Relaxed structures: R-3m Ba3V2O8(01-12) on F-43m Li2AgSb(110)

2 cells of Ba3V2O8(01-12) on 3 of Li2AgSb(110), with [01-1-1] along [1-1-2]; the film is strained by +2.9% and −0.9% in the plane and −0.7% along its normal. The learned potential PET-MAD placed the film on the substrate, for up to three pairs of terminations. DFT then relaxed up to 6 Å on each side of the interface, with the rest of the substrate held and the rest of the film rigid, and the same atoms of each slab alone.

The interface (30 Ag, 24 Ba, 60 Li, 64 O, 30 Sb and 16 V atoms), relaxed in r2SCAN+rVV10:
224
Lattice="4.6549 6.583 0 -9.3098 6.583 0 0 0 56" pbc="T T F"
Sb -4.654 4.939 7.419
Sb 0.001 4.939 7.419
Sb -4.654 11.522 7.419
Li -2.326 3.525 7.516
Li 2.329 3.525 7.516
Li -2.326 10.108 7.516
Li 0.003 1.508 7.751
Ag -6.98 6.361 7.85
Ag -2.325 6.361 7.85
Ag 2.329 6.361 7.85
Li -4.652 8.091 7.751
Li 0.003 8.091 7.751
Sb -2.329 1.697 9.838
Ag -4.655 3.368 9.846
Ag 0 3.368 9.846
Sb -6.984 8.28 9.838
Sb -2.329 8.28 9.838
Ag -4.655 9.951 9.846
Li -4.651 6.456 9.869
Li 0.004 6.456 9.869
Li -4.651 13.039 9.869
Li -2.327 4.828 10.007
Li 2.328 4.828 10.007
Li -2.327 11.411 10.007
Li 0 1.646 12.207
Li -2.327 3.292 12.207
Li 2.327 3.291 12.207
Sb -4.655 4.937 12.207
Sb 0 4.937 12.207
Ag -6.982 6.583 12.207
Ag -2.327 6.583 12.207
Ag 2.327 6.583 12.207
Li -4.655 8.229 12.207
Li 0 8.229 12.207
Li -2.327 9.874 12.207
Sb -4.655 11.52 12.207
Li 0 0 14.534
Sb -2.327 1.646 14.534
Ag -4.655 3.291 14.534
Ag 0 3.292 14.534
Li -6.982 4.937 14.534
Li -2.327 4.937 14.534
Li 2.327 4.937 14.534
Li -4.655 6.583 14.534
Li 0 6.583 14.534
Sb -6.982 8.229 14.534
Sb -2.327 8.229 14.534
Ag -4.655 9.874 14.534
Li 0 1.646 16.862
Li -2.327 3.292 16.862
Li 2.327 3.292 16.862
Sb -4.655 4.937 16.862
Sb 0 4.937 16.862
Ag -6.982 6.583 16.862
Ag -2.327 6.583 16.862
Ag 2.327 6.583 16.862
Li -4.655 8.229 16.862
Li 0 8.229 16.862
Li -2.327 9.874 16.862
Sb -4.655 11.52 16.862
Li 0 0 19.189
Sb -2.327 1.646 19.189
Ag -4.655 3.291 19.189
Ag 0 3.292 19.189
Li -6.982 4.937 19.189
Li -2.327 4.937 19.189
Li 2.327 4.937 19.189
Li -4.655 6.583 19.189
Li 0 6.583 19.189
Sb -6.982 8.229 19.189
Sb -2.327 8.229 19.189
Ag -4.655 9.874 19.189
Li 0 1.646 21.517
Li -2.327 3.292 21.517
Li 2.327 3.292 21.517
Sb -4.655 4.937 21.517
Sb 0 4.937 21.517
Ag -6.982 6.583 21.517
Ag -2.327 6.583 21.517
Ag 2.327 6.583 21.517
Li -4.655 8.229 21.517
Li 0 8.229 21.517
Li -2.327 9.874 21.517
Sb -4.655 11.52 21.517
Li 0 0 23.844
Sb -2.327 1.646 23.844
Ag -4.655 3.291 23.844
Ag 0 3.292 23.844
Li -6.982 4.937 23.844
Li -2.327 4.937 23.844
Li 2.327 4.937 23.844
Li -4.655 6.583 23.844
Li 0 6.583 23.844
Sb -6.982 8.229 23.844
Sb -2.327 8.229 23.844
Ag -4.655 9.874 23.844
Li -4.647 8.27 25.875
Sb -4.569 4.944 26.112
Ag -6.892 6.525 26.061
Li -2.248 9.833 26.104
Ag 2.342 6.584 26.151
Ag -2.323 6.678 26.212
Sb -4.686 11.466 26.173
Li -2.2 3.218 26.33
Li 2.217 3.183 26.271
Sb 0.015 5.032 26.296
Li 0.056 7.972 26.425
Li 0.052 1.018 26.64
Li -4.545 6.764 28.043
Ag 0.052 3.062 28.166
Ag -4.834 9.569 28.173
Li -2.513 11.5 28.231
Ag -4.419 3.277 28.254
Sb -7.027 7.902 28.58
Sb -2.324 8.516 28.573
Sb -2.211 1.569 28.721
Li 2.644 5.086 28.661
Li -1.607 5.757 28.902
Li 0.031 7.817 29.935
Li 0.121 0.447 30.141
O 2.939 4.224 30.386
O -1.004 6.188 30.69
Ba 0.387 3.997 31.254
Ba -4.574 7.575 31.268
O 0.002 8.483 31.73
O -4.817 12.651 31.697
V -5.581 11.15 31.859
V -0.931 7.146 32.145
O -4.493 9.915 32.436
O -4.155 5.297 32.79
O 0.496 2.012 32.927
O -1.778 3.682 32.882
O -6.513 6.811 32.892
O -2.359 7.764 32.899
Ba -1.848 10.566 32.885
O 2.48 4.739 33.027
Ba 2.537 7.62 33.045
O -0.008 6.273 33.275
V -3.11 4.324 33.734
V -7.768 7.548 33.802
O -4.02 3.043 34.432
O -8.648 6.4 34.703
Ba 0.26 4.076 34.829
Ba -4.413 7.336 34.828
O -6.964 8.574 34.933
O -2.468 5.315 34.984
O -2.738 9.753 35.312
O 1.897 6.439 35.379
Ba -5.413 10.927 35.496
Ba -0.755 7.595 35.599
O -1.176 2.129 35.859
O -5.755 5.4 35.932
V 2.618 7.432 36.573
V -2.037 10.723 36.573
O 1.68 3.77 37.241
O -2.974 7.062 37.241
O -0.542 5.37 37.251
O -5.197 8.661 37.251
Ba -3.116 4.275 37.414
Ba -7.77 7.567 37.414
O 3.622 6.468 37.573
O 1.407 8.075 37.592
O -1.033 9.76 37.573
O -3.248 11.366 37.592
V 0.462 4.409 38.255
V -4.193 7.7 38.255
O -0.412 3.127 38.976
O -5.067 6.419 38.976
Ba -0.811 7.524 39.264
Ba -5.466 10.816 39.264
O 1.159 5.429 39.451
O -3.496 8.72 39.451
O -3.812 3.25 39.854
O -8.466 6.542 39.854
Ba 2.819 7.736 40.041
Ba -1.835 11.028 40.041
O -2.229 5.545 40.328
O -6.883 8.836 40.328
V -3.11 4.268 41.05
V -7.765 7.56 41.05
O 3.039 5.497 41.729
O 0.607 7.19 41.719
O -1.616 8.789 41.729
O -4.048 10.481 41.719
Ba 0.466 4.403 41.892
Ba -4.189 7.695 41.892
O 0.334 1.62 42.069
O -2.106 3.305 42.051
O -4.321 4.912 42.069
O -6.761 6.597 42.051
V -0.611 7.828 42.732
V -5.266 11.12 42.732
O -1.509 6.572 43.438
O -6.164 9.863 43.438
Ba 2.778 7.671 43.791
Ba -1.877 10.963 43.791
O 0.104 8.82 43.942
O -4.551 12.112 43.942
O -0.22 3.437 44.364
O -4.875 6.728 44.364
Ba -2.893 4.59 44.478
Ba -7.548 7.881 44.478
O 1.36 5.676 44.84
O -3.295 8.967 44.84
V 0.476 4.42 45.594
V -4.178 7.712 45.594
O -0.347 0.761 46.3
O -2.702 2.407 46.299
O -5.001 4.052 46.3
O -7.357 5.698 46.299
Ba -0.607 7.822 46.277
Ba -5.262 11.113 46.277
O 1.544 3.411 46.48
O -0.832 5.088 46.483
O -3.111 6.703 46.48
O -5.487 8.38 46.483
V -1.673 1.371 47.268
V -6.328 4.662 47.268
O 2.073 6.646 47.751
O -2.582 9.938 47.751
Ba -2.935 4.508 47.976
Ba -7.59 7.8 47.976
O -1.044 2.291 48.548
O -5.699 5.582 48.548

The strained slab of R-3m Ba3V2O8(01-12) alone (24 Ba, 64 O and 16 V atoms), relaxed in r2SCAN+rVV10:
104
Lattice="4.6549 6.583 0 -9.3098 6.583 0 0 0 32" pbc="T T F"
O -1.877 6.57 7.097
O -6.512 9.845 7.103
Ba 0.255 4.152 7.654
Ba -4.409 7.452 7.653
O -0.512 8.896 7.848
O -5.16 12.181 7.853
V -1.101 7.409 8.345
V -5.75 10.697 8.353
O 0.121 6.395 9.099
O -4.535 9.687 9.12
O 0.499 1.995 9.194
O -1.824 3.553 9.165
O -4.154 5.289 9.194
O -6.48 6.843 9.169
Ba 2.721 7.35 9.394
Ba -1.93 10.642 9.396
O 2.329 4.528 9.515
O -2.321 7.82 9.519
V -3.114 4.245 10.067
V -7.771 7.536 10.07
O -4.062 3.021 10.799
O -8.718 6.314 10.805
Ba 0.223 4.04 11.187
Ba -4.43 7.331 11.185
O -2.387 5.196 11.306
O -7.044 8.489 11.307
O 1.857 6.41 11.73
O -2.797 9.7 11.731
Ba -0.776 7.555 11.854
Ba -5.43 10.845 11.855
O -1.156 2.061 12.22
O -5.811 5.351 12.219
V 2.598 7.393 12.932
V -2.057 10.684 12.932
O 1.66 3.731 13.601
O -0.563 5.331 13.611
O -2.995 7.023 13.601
O -5.218 8.622 13.611
Ba -3.136 4.236 13.774
Ba -7.791 7.528 13.774
O 3.601 6.43 13.933
O -1.054 9.721 13.933
O 1.387 8.036 13.951
O -3.268 11.328 13.951
V 0.441 4.37 14.614
V -4.213 7.661 14.614
O -0.433 3.088 15.335
O -5.088 6.38 15.335
Ba -0.832 7.485 15.624
Ba -5.487 10.777 15.624
O 1.138 5.39 15.811
O -3.517 8.681 15.811
O -3.832 3.212 16.213
O -8.487 6.503 16.213
Ba 2.799 7.697 16.401
Ba -1.856 10.989 16.401
O -2.249 5.506 16.687
O -6.904 8.797 16.687
V -3.13 4.229 17.41
V -7.785 7.521 17.41
O 3.019 5.459 18.088
O 0.587 7.151 18.079
O -1.636 8.75 18.088
O -4.068 10.442 18.079
Ba 0.446 4.364 18.251
Ba -4.209 7.656 18.251
O 0.314 1.581 18.429
O -2.127 3.266 18.41
O -4.341 4.873 18.429
O -6.782 6.558 18.41
V -0.632 7.789 19.092
V -5.287 11.081 19.092
O -1.529 6.533 19.797
O -6.184 9.824 19.797
Ba 2.758 7.632 20.151
Ba -1.897 10.924 20.151
O 0.083 8.781 20.302
O -4.571 12.073 20.302
O -0.241 3.398 20.724
O -4.896 6.69 20.724
Ba -2.914 4.551 20.838
Ba -7.569 7.842 20.838
O 1.339 5.637 21.2
O -3.315 8.928 21.2
V 0.456 4.381 21.954
V -4.199 7.673 21.954
Ba -0.627 7.783 22.637
Ba -5.282 11.075 22.637
O -0.367 0.722 22.66
O -2.722 2.368 22.659
O -5.022 4.013 22.66
O -7.377 5.659 22.659
O 1.523 3.372 22.84
O -0.852 5.049 22.843
O -3.131 6.664 22.84
O -5.507 8.341 22.843
V -1.693 1.332 23.627
V -6.348 4.623 23.627
O 2.052 6.608 24.111
O -2.603 9.899 24.111
Ba -2.956 4.469 24.335
Ba -7.611 7.761 24.335
O -1.064 2.252 24.908
O -5.719 5.543 24.908
